Relaxed structures: Fm-3m Xe(100) on Fm-3m GeTe(100)

1 cell of Xe(100) on 1 of GeTe(100), with [01-1] along [011]; the film is strained by −2.9% and −2.9% in the plane and +3.8% along its normal. The learned potential PET-MAD placed the film on the substrate, for up to three pairs of terminations. DFT then relaxed up to 6 Å on each side of the interface, with the rest of the substrate held and the rest of the film rigid, and the same atoms of each slab alone.

The interface (Ge8Te8Xe6), relaxed in r2SCAN+rVV10:
22
Lattice="4.2036 0 0 0 4.2036 0 0 0 53.76" pbc="T T F"
Te 0.001 4.084 6.51
Ge 2.103 2.269 6.682
Ge 4.2 0.091 9.345
Te 2.103 2.001 9.464
Te 0 0 12.487
Ge 2.102 2.102 12.487
Ge 0 0 15.459
Te 2.102 2.102 15.459
Te 0 0 18.431
Ge 2.102 2.102 18.431
Ge 0 0 21.404
Te 2.102 2.102 21.404
Te 0.004 4.148 24.43
Ge 2.106 2.206 24.578
Ge 0.005 0.17 27.173
Te 2.106 2.045 27.391
Xe 1.989 4.107 31.106
Xe 4.11 1.995 34.309
Xe 2.018 4.09 37.495
Xe 4.12 1.988 40.671
Xe 2.007 4.077 43.899
Xe 4.098 1.987 47.171

The strained slab of Fm-3m Xe(100) alone (Xe6), relaxed in r2SCAN+rVV10:
6
Lattice="4.2036 0 0 0 4.2036 0 0 0 30.24" pbc="T T F"
Xe 2.004 4.083 7.049
Xe 4.115 1.98 10.3
Xe 2.028 4.084 13.515
Xe 4.13 1.982 16.691
Xe 2.017 4.072 19.919
Xe 4.108 1.982 23.191
